Relaxed structures from a DFT study of an O vacancy holding one H in amorphous In-Ga-Zn oxide (In:Ga:Zn = 1:4:1)

They can include metastable forms and reference structures, such as a clean host or a free molecule. Learned potentials proposed many of the starting structures, and made any amorphous part.

A periodic cell (Ga48HIn12O101Zn12, charge -1), relaxed in HSE06:
174
Lattice="12.821 0 0 0 12.821 0 0 0 12.821" pbc="T T T"
O 8.291 12.74 0.031
O 6.029 5.057 0.094
O 10.841 1.577 0.192
O 11.713 11.184 0.178
Ga 4.453 1.395 0.307
In 3.857 11.257 0.31
O 0.222 7.763 0.503
Ga 12.658 1.561 0.566
O 6.257 1.97 0.578
O 8.754 3.779 0.593
O 1.385 4.877 0.556
In 4.551 6.49 0.559
O 10.383 8.841 0.581
O 2.761 7.475 0.658
Zn 7.693 7.44 0.819
Ga 6.897 3.671 0.926
O 10.688 6.146 0.893
O 1.473 10.416 0.887
O 3.58 2.945 1.134
O 7.663 9.364 1.248
Ga 7.34 0.61 1.393
O 0.538 0.118 1.467
O 3.647 0.17 1.494
Ga 11.537 7.685 1.611
Ga 1.454 8.677 1.651
Ga 9.468 5.082 1.755
O 5.894 7.542 1.771
Ga 9.345 9.695 1.837
Ga 12.707 11.169 1.826
Zn 10 2.231 1.905
O 12.731 2.892 1.953
O 4.498 10.237 2.069
Ga 0.526 4.655 2.18
Ga 6.092 9.328 2.265
O 8.284 6.309 2.449
O 12.402 9.273 2.447
Zn 2.2 0.685 2.527
O 8.287 1.689 2.519
O 6.649 3.925 2.742
O 4.209 5.567 2.742
O 9.405 11.283 2.741
O 6.504 12.411 2.657
O 12.516 6.238 2.796
O 10.321 3.955 2.89
Zn 3.492 3.657 2.952
Zn 6.216 5.808 2.97
O 10.955 1.058 3.142
O 10.042 8.519 3.204
O 1.904 8.167 3.394
O 1.686 4.298 3.528
Ga 12.44 1.997 3.555
O 12.077 11.423 3.654
Ga 7.774 11.551 3.698
Zn 5.189 0.6 3.799
Ga 7.529 2.704 3.841
Ga 3.852 10.476 3.823
O 6.915 9.904 3.857
O 3.624 1.852 3.95
O 2.057 10.984 4.043
O 1.072 1.002 4.059
In 3.364 6.883 4.101
Ga 11.319 9.647 4.106
Ga 10.47 12.452 4.175
In 8.722 7.182 4.321
O 4.404 8.745 4.366
Ga 12.168 6.689 4.519
Ga 10.33 4.159 4.737
O 6.59 6.665 4.668
O 6.434 1.682 4.838
O 10.443 6.08 4.775
O 4.601 11.83 4.83
O 8.741 12.552 4.893
O 12.017 3.096 4.988
Ga 0.67 12.256 5.008
O 8.604 3.535 5.058
O 12.309 8.394 5.089
In 1.335 9.37 5.147
Zn 1.125 4.292 5.356
In 6.206 8.781 5.537
Ga 2.939 1.537 5.638
O 10.463 10.396 5.596
O 11.65 0.218 5.705
O 2.659 5.814 5.775
O 8.241 8.408 5.887
O 0.047 5.943 6.142
O 5.106 4.349 6.333
Ga 6.177 5.834 6.295
O 0.357 10.91 6.261
O 1.858 0.21 6.372
Zn 5.769 2.492 6.44
O 2.321 3.14 6.416
Ga 11.515 1.958 6.556
O 2.415 8.354 6.584
O 10.472 4.262 6.654
Ga 4.922 11.949 6.666
O 4.412 1.062 6.765
In 8.322 0.335 6.894
O 7.778 5.344 6.934
O 5.035 9.951 6.889
O 9.747 1.838 6.971
Ga 8.759 3.498 7.046
O 5.305 7.309 6.962
Ga 11.385 11.462 7.001
Ga 3.46 4.537 7.123
O 6.709 11.929 7.09
Ga 11.296 5.752 7.245
Ga 1.499 6.842 7.206
In 9.711 9.06 7.177
Ga 4.021 8.513 7.527
O 7.297 2.361 7.649
O 12.658 2.627 7.78
O 10.04 6.988 7.796
O 9.676 11.857 7.824
Ga 1.307 12.396 8.01
O 11.362 9.934 8.197
Zn 1.749 2.582 8.326
O 2.518 5.712 8.294
O 12.324 12.646 8.284
O 0.405 7.804 8.425
Ga 8.602 5.947 8.456
O 4.377 11.869 8.605
O 3.691 3.359 8.7
O 8.318 9.547 8.677
Zn 4.29 1.029 8.79
O 12.072 5.29 8.808
In 6.345 10.558 8.792
O 1.551 10.74 8.792
O 8.804 4.149 8.937
Ga 0.144 9.542 8.964
O 2.204 0.819 9.183
O 3.659 8.66 9.292
Ga 12.159 3.579 9.385
Ga 7.288 3.029 9.454
Ga 9.281 11.255 9.56
O 7.758 6.889 9.749
Ga 11.672 0.458 9.881
O 5.693 1.838 9.891
O 1.116 3.575 9.941
Zn 12.387 6.818 9.928
O 7.553 11.909 9.852
Ga 2.138 5.09 9.993
In 3.263 10.695 9.953
O 11.214 2.209 10.092
O 6.176 4.402 10.191
Ga 8.27 8.627 10.334
Ga 4.566 3.351 10.365
Ga 5.201 8.725 10.507
O 10.265 12.431 10.599
O 8.121 2.146 10.845
O 1.249 6.434 10.847
O 9.652 9.844 10.796
O 12.74 9.807 10.88
O 11.004 7.511 11.038
O 0.161 0.093 11.144
Ga 1.919 0.909 11.077
In 6.935 0.446 11.234
O 10.833 4.613 11.25
Ga 6.751 5.891 11.199
O 3.384 4.597 11.322
O 3.544 1.988 11.498
O 5.382 7.145 11.467
In 9.855 2.884 11.575
H 7.334 8.848 11.563
O 4.211 9.872 11.628
O 2.379 11.895 11.573
Ga 11.118 9.277 11.729
Ga 10.165 6.139 11.916
Ga 0.562 11.236 11.963
O 8.329 6.362 12.199
O 1.176 2.158 12.316
O 5.254 12.667 12.296
Zn 10.188 12.463 12.538
Ga 2.471 3.468 12.583
Ga 1.397 6.569 12.616

A periodic cell (Ga48HIn12O101Zn12, charge +1), relaxed in r2SCAN:
174
Lattice="12.821 0 0 0 12.821 0 0 0 12.821" pbc="T T T"
O 6.048 4.971 0.104
O 10.874 1.558 0.215
Ga 4.418 1.343 0.346
O 11.834 11.353 0.275
O 6.283 1.885 0.495
O 0.258 7.815 0.516
O 10.422 8.905 0.522
In 3.656 11.216 0.473
O 8.778 3.77 0.558
O 1.387 4.883 0.562
Ga 12.685 1.558 0.664
In 4.535 6.381 0.66
O 10.668 6.177 0.816
O 2.771 7.436 0.808
Zn 7.698 7.358 0.834
Ga 6.925 3.594 0.923
O 7.672 9.337 1.112
O 3.544 2.884 1.181
O 1.685 10.388 1.22
Ga 7.413 0.552 1.377
O 0.669 0.193 1.608
Ga 11.542 7.71 1.569
O 3.779 0.163 1.686
Ga 9.539 5.057 1.727
O 5.931 7.505 1.787
Ga 1.464 8.626 1.803
Ga 9.337 9.699 1.779
Zn 10.057 2.219 1.928
Ga 0.056 11.207 1.876
O 0.032 2.897 2.038
O 4.501 10.172 2.117
Ga 0.567 4.693 2.213
Ga 6.124 9.32 2.181
O 8.29 6.222 2.419
O 8.327 1.678 2.476
O 12.404 9.275 2.464
Zn 2.286 0.852 2.596
O 6.539 12.367 2.609
O 6.615 3.825 2.73
O 4.261 5.51 2.748
O 9.437 11.292 2.68
O 12.479 6.253 2.758
O 10.397 3.942 2.866
Zn 3.524 3.66 2.988
Zn 6.265 5.724 2.971
O 11.034 1.065 3.142
O 10.034 8.515 3.14
Ga 12.517 1.982 3.619
O 1.761 4.482 3.583
O 1.786 8.036 3.57
Zn 5.155 0.594 3.65
O 12.15 11.431 3.704
Ga 7.809 11.527 3.661
Ga 7.549 2.647 3.835
O 6.971 9.861 3.776
Ga 3.825 10.422 3.851
O 3.637 1.911 3.965
In 3.33 6.779 4.109
Ga 11.335 9.642 4.072
Ga 10.522 12.45 4.145
O 1.159 1.028 4.217
O 2.043 10.909 4.2
In 8.751 7.134 4.266
O 4.322 8.695 4.445
Ga 12.225 6.718 4.5
O 6.587 6.617 4.641
Ga 10.369 4.173 4.723
O 4.605 11.851 4.732
O 6.458 1.589 4.819
O 10.489 6.084 4.752
O 8.781 12.556 4.832
O 12.07 3.122 5.016
O 8.632 3.532 5.012
Ga 0.708 12.187 5.073
O 12.249 8.409 5.159
In 1.332 9.305 5.317
Zn 1.1 4.322 5.389
In 6.222 8.723 5.417
Ga 2.817 1.546 5.61
O 10.456 10.401 5.584
O 11.653 0.231 5.718
O 8.248 8.368 5.814
O 2.691 5.856 5.893
O 0.081 5.978 6.15
Ga 6.182 5.814 6.289
O 1.903 0.112 6.434
Zn 5.739 2.489 6.363
O 2.265 3.147 6.441
O 5.089 4.343 6.357
O 0.314 10.871 6.413
Ga 4.902 12.077 6.53
Ga 11.538 1.992 6.573
O 10.492 4.296 6.647
O 4.353 1.099 6.722
In 8.316 0.475 6.757
O 2.477 8.43 6.84
O 5.158 10.041 6.783
O 7.818 5.36 6.883
O 9.766 1.902 6.956
Ga 8.765 3.558 7.018
O 5.404 7.339 6.971
Ga 11.307 11.516 6.976
In 9.705 8.996 7.08
O 6.667 12.162 7.07
Ga 3.444 4.513 7.18
Ga 11.325 5.78 7.248
Ga 1.55 6.839 7.274
Ga 4.18 8.582 7.513
O 7.28 2.42 7.588
O 10.041 7.001 7.819
O 9.591 11.959 7.802
O 12.623 2.6 7.874
Ga 1.281 12.326 8.054
O 11.138 10.004 8.348
O 12.286 12.588 8.285
Zn 1.687 2.567 8.376
O 2.54 5.712 8.392
Ga 8.584 5.964 8.447
O 0.339 7.857 8.387
O 8.162 9.611 8.521
In 6.314 10.699 8.528
Zn 4.24 1.071 8.736
O 3.64 3.297 8.723
O 4.476 11.89 8.657
O 12.138 5.298 8.794
O 8.795 4.177 8.943
Ga 0.049 9.584 8.943
O 1.56 10.696 8.93
O 2.215 0.772 9.197
O 4.509 9.117 9.252
Ga 7.278 3.046 9.404
Ga 9.475 11.026 9.412
Ga 12.073 3.611 9.485
O 7.6 6.861 9.679
Ga 11.549 0.476 9.802
O 5.673 1.822 9.852
Zn 12.445 6.821 9.918
O 11.048 2.192 10.03
O 1.056 3.553 10.024
Ga 2.096 5.063 10.064
In 3.334 10.801 10.071
O 7.431 11.694 10.133
O 6.13 4.372 10.173
Ga 7.843 8.646 10.185
Ga 4.53 3.326 10.389
O 10.314 12.198 10.582
O 8.103 2.119 10.785
O 9.325 9.678 10.789
O 12.513 9.846 10.837
O 1.298 6.501 10.87
O 10.984 7.432 10.945
Ga 5.455 8.764 10.938
H 7.511 11.108 10.906
O 0.098 0.196 11.015
Ga 1.88 0.937 11.077
O 10.864 4.558 11.198
Ga 6.693 5.822 11.218
In 6.767 0.6 11.303
O 3.376 4.581 11.366
O 3.523 1.978 11.518
In 9.818 2.853 11.608
O 5.312 7.052 11.583
Ga 10.919 9.151 11.589
O 4.219 9.88 11.74
O 2.224 11.863 11.659
Ga 10.135 6.086 11.841
Ga 0.342 11.345 11.772
O 8.3 6.412 12.109
O 5.08 12.61 12.243
O 1.159 2.141 12.356
Zn 10.207 12.46 12.542
Ga 2.452 3.453 12.62
Ga 1.423 6.601 12.658
O 8.288 12.712 12.765

A periodic cell (Ga48HIn12O101Zn12, charge +1), relaxed in HSE06:
174
Lattice="12.821 0 0 0 12.821 0 0 0 12.821" pbc="T T T"
O 6.037 4.995 0.132
O 10.871 1.571 0.201
O 11.846 11.372 0.262
Ga 4.421 1.343 0.353
O 6.282 1.905 0.517
O 0.279 7.793 0.523
O 10.438 8.934 0.515
In 3.67 11.217 0.453
O 8.765 3.783 0.574
O 1.403 4.875 0.568
Ga 12.682 1.564 0.657
In 4.551 6.415 0.683
O 10.643 6.213 0.839
O 2.785 7.438 0.769
Zn 7.683 7.361 0.848
Ga 6.916 3.611 0.941
O 7.675 9.337 1.136
O 3.551 2.886 1.177
O 1.697 10.388 1.22
Ga 7.402 0.572 1.391
O 0.652 0.202 1.612
O 3.742 0.151 1.646
Ga 11.556 7.726 1.558
Ga 9.527 5.07 1.736
O 5.925 7.521 1.818
Ga 1.483 8.626 1.784
Ga 9.344 9.699 1.778
Zn 10.05 2.234 1.925
Ga 0.065 11.208 1.856
O 12.81 2.904 2.018
O 4.512 10.189 2.121
Ga 0.568 4.681 2.209
Ga 6.129 9.332 2.202
O 8.28 6.229 2.433
O 12.411 9.272 2.45
O 8.321 1.691 2.49
Zn 2.282 0.826 2.602
O 6.549 12.388 2.637
O 6.606 3.833 2.747
O 9.435 11.285 2.685
O 4.244 5.538 2.777
O 12.5 6.242 2.766
O 10.376 3.955 2.872
Zn 3.52 3.657 2.986
Zn 6.252 5.73 2.997
O 11.032 1.069 3.127
O 10.038 8.521 3.136
O 1.84 8.066 3.543
Ga 12.513 1.987 3.604
O 1.74 4.394 3.572
Zn 5.186 0.59 3.724
O 12.143 11.423 3.686
Ga 7.815 11.522 3.666
Ga 7.548 2.663 3.846
O 6.961 9.87 3.8
Ga 3.834 10.43 3.851
O 3.646 1.878 3.979
In 3.364 6.825 4.141
Ga 11.343 9.64 4.058
Ga 10.524 12.454 4.113
O 1.145 1.028 4.21
O 2.057 10.923 4.205
In 8.749 7.145 4.258
Ga 12.209 6.708 4.496
O 4.346 8.722 4.477
Ga 10.358 4.176 4.725
O 10.476 6.089 4.745
O 6.59 6.624 4.662
O 4.623 11.822 4.778
O 8.798 12.534 4.837
O 6.48 1.608 4.854
O 12.048 3.112 5.006
O 8.625 3.545 5.022
O 12.274 8.404 5.122
Ga 0.703 12.194 5.062
In 1.332 9.316 5.285
Zn 1.119 4.324 5.385
In 6.231 8.728 5.454
Ga 2.83 1.535 5.622
O 10.47 10.368 5.588
O 11.648 0.226 5.695
O 8.253 8.366 5.803
O 2.684 5.846 5.868
O 0.073 5.978 6.148
Ga 6.182 5.813 6.3
O 1.892 0.118 6.43
Zn 5.745 2.483 6.407
O 2.28 3.14 6.441
O 5.092 4.343 6.37
O 0.306 10.873 6.383
Ga 11.537 1.983 6.546
O 10.485 4.305 6.641
Ga 4.909 12.056 6.57
In 8.339 0.479 6.745
O 4.353 1.076 6.753
O 2.465 8.411 6.78
O 9.769 1.91 6.938
O 7.805 5.356 6.909
O 5.205 10.011 6.886
Ga 11.309 11.518 6.948
Ga 8.766 3.562 7.025
O 5.385 7.331 6.969
In 9.721 8.982 7.055
O 6.678 12.194 7.078
Ga 3.444 4.515 7.173
Ga 11.323 5.775 7.249
Ga 1.535 6.844 7.261
Ga 4.151 8.556 7.528
O 7.296 2.42 7.613
O 12.631 2.578 7.845
O 10.042 7.002 7.802
O 9.61 11.974 7.789
Ga 1.264 12.341 8.048
O 11.132 10.006 8.344
O 12.274 12.599 8.264
Zn 1.708 2.557 8.365
O 2.513 5.702 8.366
O 0.333 7.853 8.394
Ga 8.592 5.964 8.452
O 8.206 9.638 8.475
In 6.396 10.768 8.549
O 3.649 3.316 8.725
O 4.5 11.834 8.691
Zn 4.252 1.034 8.771
O 12.102 5.282 8.803
O 8.8 4.182 8.946
Ga 0.037 9.576 8.941
O 1.523 10.709 8.912
O 2.228 0.761 9.192
O 4.172 8.92 9.31
Ga 7.292 3.052 9.421
Ga 12.093 3.578 9.433
Ga 9.543 11.005 9.38
O 7.617 6.869 9.682
Ga 11.547 0.485 9.787
O 5.679 1.822 9.865
Zn 12.442 6.798 9.928
O 11.049 2.201 10.025
O 1.059 3.542 9.992
Ga 2.102 5.046 10.045
In 3.284 10.749 10.049
Ga 7.813 8.667 10.103
O 7.468 11.734 10.146
O 6.144 4.367 10.205
Ga 4.535 3.323 10.384
O 10.339 12.184 10.57
O 8.109 2.131 10.804
Ga 5.355 8.738 10.821
O 9.295 9.671 10.765
O 12.487 9.847 10.826
O 1.29 6.463 10.87
H 7.585 11.139 10.903
O 0.107 0.199 10.981
O 10.976 7.427 10.951
Ga 1.889 0.924 11.077
O 10.84 4.573 11.241
Ga 6.695 5.827 11.238
In 6.78 0.61 11.322
O 3.369 4.56 11.348
O 3.525 1.963 11.518
In 9.823 2.87 11.608
O 5.356 7.087 11.611
Ga 10.889 9.145 11.57
O 2.21 11.844 11.637
O 4.254 9.928 11.709
Ga 0.322 11.352 11.743
Ga 10.119 6.098 11.863
O 8.288 6.413 12.124
O 5.116 12.628 12.271
O 1.164 2.131 12.351
Zn 10.205 12.482 12.528
Ga 2.458 3.442 12.616
Ga 1.436 6.582 12.651
O 8.286 12.727 12.787

A periodic cell (Ga48HIn12O101Zn12, charge +1), relaxed in r2SCAN:
174
Lattice="12.821 0 0 0 12.821 0 0 0 12.821" pbc="T T T"
O 8.256 12.727 0.025
O 10.824 1.612 0.21
O 5.967 5.029 0.224
O 11.662 11.207 0.175
Ga 4.429 1.411 0.333
In 3.857 11.266 0.358
O 8.693 3.875 0.541
O 0.124 7.802 0.472
Ga 12.654 1.589 0.564
O 6.237 1.962 0.576
O 1.368 4.911 0.579
O 10.32 8.838 0.572
In 4.441 6.49 0.674
O 2.671 7.528 0.666
O 10.585 6.191 0.839
Zn 7.619 7.41 0.832
O 1.434 10.435 0.884
Ga 6.883 3.626 1.021
O 3.554 2.956 1.167
O 7.602 9.354 1.182
O 0.527 0.124 1.442
Ga 7.304 0.586 1.393
O 3.656 0.185 1.549
Ga 11.467 7.689 1.617
Ga 1.385 8.685 1.667
Ga 9.455 5.075 1.77
O 5.854 7.535 1.82
Ga 9.266 9.689 1.837
Ga 12.699 11.205 1.85
Zn 10.003 2.211 1.937
O 12.753 2.895 1.977
O 4.454 10.216 2.108
Ga 0.514 4.67 2.204
Ga 6.067 9.333 2.264
O 8.233 6.29 2.431
O 12.367 9.295 2.432
Zn 2.189 0.706 2.535
O 8.247 1.737 2.462
O 4.167 5.562 2.74
O 9.387 11.271 2.741
O 6.481 12.395 2.671
O 6.6 3.9 2.825
O 12.448 6.256 2.763
O 10.332 3.951 2.877
Zn 3.469 3.645 2.992
Zn 6.175 5.788 3
O 10.942 1.052 3.17
O 10.018 8.499 3.181
O 1.824 8.151 3.426
Ga 12.435 1.99 3.57
O 1.686 4.386 3.566
O 12.095 11.445 3.664
Ga 7.763 11.552 3.719
Zn 5.169 0.58 3.81
O 6.932 9.876 3.848
Ga 7.514 2.651 3.877
Ga 3.821 10.466 3.866
O 3.647 1.869 3.983
O 1.081 1.009 4.064
In 3.305 6.866 4.121
Ga 11.309 9.662 4.062
O 2.025 10.978 4.063
Ga 10.473 12.438 4.221
In 8.691 7.159 4.312
O 4.348 8.736 4.44
Ga 12.162 6.708 4.505
Ga 10.341 4.156 4.739
O 6.531 6.687 4.678
O 10.435 6.076 4.776
O 6.451 1.608 4.892
O 4.608 11.805 4.864
O 8.728 12.594 4.881
O 12.023 3.112 5
Ga 0.696 12.252 5.018
O 8.641 3.465 5.054
O 12.241 8.414 5.12
In 1.31 9.361 5.203
Zn 1.1 4.265 5.386
In 6.196 8.787 5.544
O 10.472 10.485 5.538
O 11.669 0.231 5.724
Ga 2.962 1.532 5.668
O 2.675 5.824 5.838
O 8.241 8.379 5.902
O 0.061 5.958 6.127
O 5.096 4.334 6.34
Ga 6.15 5.823 6.293
O 0.36 10.927 6.316
O 1.878 0.201 6.383
O 2.325 3.137 6.427
Zn 5.749 2.484 6.45
Ga 11.527 1.956 6.57
O 10.455 4.28 6.676
O 2.414 8.365 6.657
Ga 4.958 11.92 6.7
O 4.432 1.026 6.802
O 7.796 5.316 6.834
In 8.3 0.345 6.893
O 9.766 1.828 7.021
Ga 8.76 3.449 7.027
In 9.79 9.108 7.035
O 5.065 9.919 6.964
Ga 11.404 11.519 7.038
O 5.415 7.302 7.121
O 6.761 11.83 7.065
Ga 3.453 4.538 7.157
Ga 11.335 5.758 7.224
Ga 1.498 6.841 7.247
Ga 4.036 8.476 7.574
O 7.288 2.357 7.657
O 12.685 2.642 7.77
O 10.081 7.017 7.808
O 9.692 11.892 7.827
Ga 1.325 12.379 8.019
O 11.355 9.953 8.227
Zn 1.772 2.566 8.335
O 2.52 5.728 8.349
Ga 8.673 5.884 8.311
O 12.348 12.672 8.316
O 0.363 7.806 8.448
O 3.701 3.337 8.695
O 8.523 9.532 8.677
O 4.482 11.841 8.676
Zn 4.308 1.009 8.813
O 12.081 5.29 8.804
In 6.422 10.502 8.82
O 1.561 10.735 8.842
O 8.775 4.169 8.956
H 7.098 7.548 8.96
Ga 0.142 9.551 8.995
O 2.236 0.801 9.196
Ga 12.174 3.571 9.364
O 3.723 8.674 9.351
Ga 7.263 3.026 9.463
O 7.759 7.064 9.494
Ga 9.274 11.308 9.566
O 7.549 11.952 9.812
Ga 11.693 0.479 9.909
O 5.687 1.857 9.907
O 1.122 3.557 9.95
Zn 12.252 6.843 9.915
Ga 2.064 5.123 10.032
In 3.287 10.717 9.995
O 11.216 2.229 10.109
Ga 9.081 8.422 10.07
O 6.141 4.422 10.216
Ga 4.515 3.353 10.378
Ga 5.222 8.715 10.589
O 10.303 12.416 10.627
O 8.121 2.146 10.838
O 10.608 7.547 10.764
O 1.088 6.436 10.86
O 12.686 9.838 10.921
O 9.511 9.957 10.994
Ga 1.925 0.945 11.087
O 0.171 0.116 11.189
In 6.897 0.46 11.234
O 10.803 4.671 11.236
O 3.351 4.649 11.341
Ga 6.58 5.76 11.405
O 3.539 2.024 11.515
In 9.841 2.918 11.576
O 5.374 7.155 11.579
O 2.409 11.926 11.603
O 4.243 9.881 11.672
Ga 10.034 6.139 11.892
Ga 11.086 9.645 11.917
O 8.197 6.546 12.009
Ga 0.621 11.265 11.99
O 1.17 2.196 12.322
O 5.223 12.677 12.309
Ga 2.455 3.507 12.613
Ga 1.311 6.597 12.625
Zn 10.139 12.552 12.558

A periodic cell (Ga48HIn12O101Zn12, charge +1), relaxed in HSE06:
174
Lattice="12.821 0 0 0 12.821 0 0 0 12.821" pbc="T T T"
O 8.251 12.756 0.033
O 10.825 1.629 0.209
O 5.937 5.042 0.248
O 11.65 11.224 0.175
Ga 4.429 1.419 0.334
In 3.911 11.279 0.333
O 0.132 7.779 0.483
Ga 12.653 1.597 0.564
O 6.222 1.984 0.601
O 8.673 3.882 0.553
O 1.366 4.903 0.582
O 10.332 8.853 0.568
In 4.444 6.522 0.694
O 2.67 7.523 0.657
O 10.553 6.212 0.844
Zn 7.618 7.41 0.842
O 1.398 10.431 0.876
Ga 6.871 3.643 1.035
O 3.54 2.953 1.164
O 7.612 9.352 1.193
O 0.509 0.127 1.44
Ga 7.294 0.611 1.395
O 3.633 0.18 1.507
Ga 11.466 7.689 1.609
Ga 1.373 8.684 1.661
Ga 9.444 5.078 1.772
O 5.853 7.551 1.825
Ga 9.275 9.682 1.84
Ga 12.681 11.205 1.842
Zn 10.001 2.216 1.948
O 12.739 2.893 1.979
O 4.471 10.236 2.101
Ga 0.509 4.664 2.204
Ga 6.075 9.344 2.265
O 8.231 6.294 2.444
O 12.357 9.289 2.423
Zn 2.18 0.687 2.523
O 8.241 1.753 2.468
O 9.391 11.259 2.746
O 6.493 12.414 2.678
O 6.592 3.913 2.836
O 4.157 5.589 2.754
O 12.445 6.245 2.768
O 10.322 3.96 2.878
Zn 3.462 3.646 2.987
Zn 6.167 5.8 3.012
O 10.939 1.044 3.172
O 10.02 8.496 3.181
O 1.837 8.166 3.415
Ga 12.432 1.981 3.569
O 1.676 4.362 3.559
O 12.092 11.433 3.658
Ga 7.77 11.552 3.708
Zn 5.185 0.584 3.846
O 6.92 9.89 3.85
Ga 7.513 2.67 3.88
Ga 3.835 10.469 3.863
O 3.642 1.855 3.989
O 1.071 0.993 4.055
In 3.301 6.886 4.127
Ga 11.312 9.656 4.058
O 2.043 10.975 4.081
Ga 10.478 12.431 4.22
In 8.699 7.158 4.312
O 4.355 8.739 4.435
Ga 12.154 6.707 4.503
Ga 10.335 4.156 4.738
O 6.546 6.689 4.687
O 10.432 6.076 4.775
O 6.459 1.631 4.9
O 4.618 11.8 4.875
O 8.736 12.569 4.887
O 12.005 3.099 4.994
Ga 0.701 12.25 5.023
O 8.634 3.483 5.057
O 12.263 8.413 5.096
In 1.315 9.365 5.198
Zn 1.121 4.283 5.384
In 6.201 8.779 5.534
O 10.485 10.468 5.544
O 11.667 0.22 5.723
Ga 2.967 1.529 5.675
O 2.668 5.833 5.828
O 8.247 8.393 5.878
O 0.056 5.965 6.13
Ga 6.148 5.826 6.296
O 0.366 10.925 6.307
O 1.871 0.21 6.389
O 2.331 3.138 6.427
O 5.093 4.343 6.352
Zn 5.754 2.488 6.467
Ga 11.518 1.95 6.552
O 10.448 4.284 6.67
O 2.414 8.369 6.651
Ga 4.974 11.915 6.706
O 4.435 1.022 6.804
O 7.783 5.319 6.85
In 8.318 0.337 6.886
O 9.758 1.83 6.996
Ga 8.756 3.453 7.028
In 9.786 9.108 7.025
O 5.09 9.918 6.952
Ga 11.412 11.509 7.039
O 5.402 7.308 7.097
O 6.767 11.856 7.104
Ga 3.451 4.539 7.157
Ga 11.331 5.753 7.222
Ga 1.497 6.85 7.249
Ga 4.044 8.491 7.559
O 7.295 2.364 7.667
O 12.677 2.617 7.758
O 10.076 7.017 7.787
O 9.704 11.9 7.832
Ga 1.324 12.375 8.022
O 11.362 9.94 8.211
Zn 1.776 2.556 8.33
O 2.507 5.72 8.339
Ga 8.673 5.888 8.311
O 12.351 12.656 8.324
O 0.37 7.802 8.464
O 3.7 3.343 8.695
O 8.538 9.538 8.662
O 4.476 11.824 8.67
Zn 4.314 0.991 8.815
O 12.045 5.271 8.807
In 6.429 10.499 8.831
O 1.558 10.73 8.844
O 8.769 4.176 8.95
H 7.124 7.578 8.979
Ga 0.138 9.547 9
O 2.238 0.794 9.198
Ga 12.176 3.549 9.337
O 3.725 8.678 9.335
Ga 7.265 3.031 9.468
O 7.785 7.082 9.493
Ga 9.279 11.315 9.564
O 7.553 11.929 9.841
Ga 11.703 0.473 9.915
O 5.69 1.852 9.908
O 1.115 3.554 9.925
Zn 12.254 6.816 9.922
Ga 2.064 5.109 10.022
Ga 9.118 8.427 10.038
In 3.285 10.707 9.982
O 11.225 2.223 10.114
O 6.139 4.41 10.242
Ga 4.511 3.339 10.374
Ga 5.219 8.707 10.574
O 10.307 12.419 10.626
O 10.589 7.513 10.748
O 8.126 2.149 10.837
O 1.092 6.412 10.866
O 12.683 9.84 10.928
O 9.533 9.953 10.969
Ga 1.934 0.928 11.091
O 0.186 0.098 11.184
In 6.915 0.462 11.23
O 3.338 4.62 11.327
O 10.776 4.666 11.269
Ga 6.554 5.752 11.428
O 3.542 2.006 11.516
In 9.842 2.915 11.572
O 5.362 7.158 11.579
O 2.422 11.91 11.597
O 4.264 9.898 11.65
Ga 10.003 6.137 11.897
Ga 11.084 9.684 11.925
O 8.169 6.523 12.025
Ga 0.635 11.257 11.996
O 1.169 2.187 12.314
O 5.262 12.694 12.324
Ga 2.449 3.499 12.61
Ga 1.316 6.583 12.626
Zn 10.133 12.578 12.554
